Relaxed point defects in KSi2Ge3 (C2/m)

Each is one defect in a periodic cell, named by the atoms that it adds and removes. Nearby atoms may have rearranged, and its site needn't be the most stable one. Unless it was free, the lattice is the bulk crystal's, which may come from another functional.

P in place of one K atom (Ge30K9PSi20), relaxed in r2SCAN:
60
Lattice="2.615 0 -11.2134 7.9226 0 11.0193 -7.8838 -11.1342 11.3105" pbc="T T T"
Ge 0.126 -4.479 -5.197
K 2.319 -2.194 -3.212
Ge -0.695 -6.667 -1.825
Si 5.56 -2.248 -1.276
Si 0.263 -4.44 -1.138
Si 2.558 -4.431 -0.565
Si -2.711 -6.698 -0.468
Si 2.705 -2.21 0.467
Si -2.564 -8.919 0.564
Si 4.987 -2.221 1.014
Si -0.292 -4.464 1.178
Ge 0.692 -2.236 1.775
Ge -4.577 -8.892 1.874
Ge 0.668 -6.706 1.859
K 2.937 -4.436 3.147
K 8.314 -2.187 3.1
K -2.33 -6.695 3.244
Ge 1.34 -1.691 4.12
Ge -3.933 -9.433 4.221
Ge 6.003 -4.462 4.299
Ge 0.735 -6.669 4.398
Ge -0.117 -4.354 5.096
Ge 5.185 -2.233 5.21
Ge -0.083 -8.899 5.309
Ge -5.276 -11.133 5.476
Ge 8.039 0 5.545
Ge 2.78 -6.652 5.922
Ge 2.83 -2.304 6.04
Ge -2.439 -8.824 6.141
Ge 7.242 -2.157 6.65
Ge 1.975 -8.975 6.747
Ge 1.791 -4.467 6.78
Ge -3.477 -6.66 6.879
Ge -3.23 -11.133 6.959
K 4.929 -4.46 7.913
K -0.339 -6.669 8.009
K -0.242 -11.133 8.055
K -5.563 -8.936 8.098
Ge 7.246 -2.21 9.197
Ge 1.978 -8.919 9.294
Ge 1.958 -4.462 9.29
Ge -3.238 -11.133 9.431
Si -2.324 -8.883 10.033
Si 2.916 -6.688 9.977
Si -7.587 -11.132 10.151
Si 5.223 -2.232 10.584
Si -5.289 -11.132 10.734
Si -0.047 -8.898 10.68
Si 5.341 -4.465 11.611
Si 0.057 -11.131 11.738
Si 0.071 -6.665 11.707
Si 2.375 -11.131 12.246
Si -2.896 -8.909 12.323
Si 2.361 -6.666 12.294
Ge -2.042 -11.132 13.014
Ge 3.321 -4.425 12.975
K 0.431 -8.944 14.413
P -5.139 -11.128 14.476
Ge -2.919 -11.132 15.343
Ge 2.538 -6.776 16.214

P in place of one Ge atom (Ge29K10PSi20), relaxed in r2SCAN:
60
Lattice="2.615 0 -11.2134 7.9226 0 11.0193 -7.8838 -11.1342 11.3105" pbc="T T T"
Ge 0.095 -4.447 -5.201
Ge 4.514 -0.002 -4.422
K 2.277 -2.227 -3.17
Ge 4.596 -0.001 -1.878
Ge -0.649 -6.672 -1.778
Si 0.283 -4.425 -1.163
Si 5.522 -2.228 -1.222
Si 2.585 -4.431 -0.539
Si 2.564 0 -0.534
Si -2.681 -6.697 -0.442
Si 2.749 -2.207 0.48
Si -2.52 -8.924 0.576
Si -0.261 -4.42 1.146
Si 5.071 -2.237 1.119
Ge 0.673 -6.626 1.792
Ge 0.674 -2.213 1.793
Ge -4.592 -8.919 1.891
K 8.238 -2.251 2.974
K 2.998 -4.435 3.083
K 2.999 -0.001 3.07
K -2.271 -6.693 3.181
Ge 6.041 -4.498 4.23
Ge 0.777 -6.637 4.328
Ge 0.766 -2.225 4.329
Ge -4.499 -8.908 4.429
Ge 5.169 -2.238 5.037
Ge -0.098 -8.887 5.15
Ge -0.095 -4.437 5.241
Ge -5.351 -11.133 5.309
Ge 2.752 -6.682 5.922
Ge 2.764 -2.223 5.891
Ge -2.505 -8.909 5.994
Ge 7.141 -2.195 6.653
Ge 1.879 -8.935 6.757
Ge 1.904 -4.448 6.8
Ge -3.363 -6.681 6.897
K 4.956 -4.447 7.942
K -0.343 -11.132 8.032
K -0.313 -6.682 8.042
K -5.6 -8.904 8.142
Ge 7.235 -2.196 9.227
Ge 1.97 -8.935 9.326
Ge 2.004 -4.455 9.338
Si 8.167 0.001 9.917
Si 2.938 -6.704 9.954
Si -2.359 -8.904 10.075
Si 5.198 -2.234 10.583
Si -0.069 -8.894 10.676
Si 5.361 -4.468 11.573
Si 0.021 -11.128 11.668
Si 0.094 -6.663 11.668
Si 2.335 -11.132 12.324
Si 2.394 -6.713 12.263
Si -2.812 -8.892 12.415
Ge 3.324 -4.508 12.908
P -1.963 -11.118 12.953
K 0.368 -8.871 14.287
Ge -1.852 -11.122 15.46
Ge 2.56 -6.696 16.359
Ge 0.146 -11.132 17.054

P in place of one Si atom (Ge30K10PSi19), relaxed in r2SCAN:
60
Lattice="2.615 0 -11.2134 7.9226 0 11.0193 -7.8838 -11.1342 11.3105" pbc="T T T"
Ge 0.105 -4.441 -5.194
K 2.298 -2.226 -3.177
Ge -0.662 -6.693 -1.806
Si 0.272 -4.471 -1.168
Si 5.551 -2.221 -1.247
Si 2.57 -4.442 -0.565
Si -2.699 -6.687 -0.467
Si 2.698 -2.237 0.464
Si -2.569 -8.891 0.562
Si -0.26 -4.537 1.145
Si 5.004 -2.214 1.06
Ge 0.686 -6.721 1.805
Ge 0.627 -2.345 1.756
K 8.253 -2.22 2.977
K 2.944 0 3.045
K 3 -4.48 3.099
K -2.269 -6.65 3.196
Ge 0.772 -6.69 4.35
Ge 6.039 -4.439 4.252
Ge 0.762 -2.241 4.296
Ge -4.507 -8.89 4.393
Ge 5.177 -2.213 5.131
Ge -0.092 -8.916 5.228
Ge -0.094 -4.445 5.219
Ge -5.359 -11.132 5.284
Ge 8.031 0.001 5.789
Ge 2.76 -6.688 5.926
Ge 2.752 -2.211 5.881
Ge -2.516 -8.917 5.977
Ge 7.169 -2.205 6.711
Ge 1.901 -8.927 6.808
Ge 1.905 -4.438 6.774
Ge -3.381 -11.131 6.869
Ge -3.365 -6.691 6.869
K 4.953 -4.453 7.933
K -0.331 -11.133 8.049
K -0.316 -6.678 8.029
K -5.586 -8.902 8.13
Ge 1.993 -4.436 9.311
Ge 7.268 -2.228 9.254
Ge -3.289 -11.131 9.427
Ge 2 -8.903 9.351
Si 2.925 -6.659 9.95
Si -2.333 -8.907 10.064
Si 5.236 -2.243 10.578
Si -0.033 -8.886 10.675
Si -5.315 -11.131 10.791
Si 0.118 -11.132 11.617
Si 5.369 -4.473 11.568
Si 0.1 -6.656 11.665
P 2.347 -11.132 12.34
Si 2.393 -6.592 12.264
Si -2.88 -8.915 12.372
Ge 3.283 -8.783 12.873
Ge 3.34 -4.408 12.921
Ge -1.921 -11.132 13
K 0.37 -8.912 14.287
Ge -1.853 -11.132 15.538
Ge 2.559 -6.684 16.334
Si 0.274 -11.133 21.302
